Relaxed surfaces of Ca2VO3 (P-3m1)

Miller indices refer to the conventional cell with roughly a = 3.3 Å, c = 7.9 Å. A slab's termination, or an adsorbate's site, needn't be the most stable one. Unless it was free, the lattice is the bulk crystal's, which may come from another functional.

A (10-12) slab (24 Ca, 36 O and 12 V atoms), relaxed in r2SCAN+U:
72
Lattice="6.5592 0 0 0 9.7376 0 0 0 26.7647" pbc="T T F"
Ca 1.645 4.85 7.52
Ca 4.925 4.85 7.52
O 0.015 3.123 7.577
O 3.295 3.123 7.577
O 0.005 6.549 7.579
O 3.285 6.549 7.579
Ca 1.643 8.26 7.626
Ca 4.923 8.26 7.626
O 0.017 0.166 7.769
O 3.297 0.166 7.769
V 1.672 1.642 7.772
V 4.951 1.642 7.772
O 1.618 1.471 9.869
O 4.898 1.471 9.869
Ca 0 3.185 9.883
Ca 3.28 3.185 9.883
O 1.64 4.875 9.876
O 4.919 4.875 9.876
Ca 3.278 6.57 9.932
Ca 6.558 6.57 9.932
V 3.245 9.716 9.943
V 6.525 9.716 9.943
O 1.622 8.241 9.988
O 4.902 8.241 9.988
O 0.016 9.542 12.146
O 3.296 9.542 12.146
Ca 1.641 1.494 12.188
Ca 4.921 1.494 12.188
O 0.001 3.207 12.232
O 3.281 3.207 12.232
V 1.668 8.06 12.226
V 4.947 8.06 12.226
Ca 1.641 4.908 12.27
Ca 4.921 4.908 12.27
O 0.015 6.58 12.318
O 3.294 6.58 12.318
O 1.625 7.882 14.447
O 4.905 7.882 14.447
O 1.639 1.517 14.533
O 4.918 1.517 14.533
V 3.252 6.402 14.538
V 6.531 6.402 14.538
Ca 3.278 9.553 14.495
Ca 6.558 9.553 14.495
Ca 3.278 3.231 14.576
Ca 6.558 3.231 14.576
O 1.624 4.919 14.619
O 4.903 4.919 14.619
V 1.674 4.746 16.821
V 4.954 4.746 16.821
O 0.017 6.221 16.777
O 3.297 6.221 16.777
Ca 1.641 7.891 16.833
Ca 4.921 7.891 16.833
Ca 1.639 1.539 16.882
Ca 4.919 1.539 16.882
O 0.021 3.253 16.896
O 3.301 3.253 16.896
O 0 9.587 16.889
O 3.28 9.587 16.889
V 3.247 3.082 18.992
V 6.527 3.082 18.992
O 1.622 4.558 18.996
O 4.902 4.558 18.996
Ca 3.276 6.201 19.139
Ca 6.556 6.201 19.139
O 1.625 1.601 19.188
O 4.904 1.601 19.188
O 1.635 7.913 19.185
O 4.914 7.913 19.185
Ca 3.274 9.612 19.245
Ca 6.554 9.612 19.245
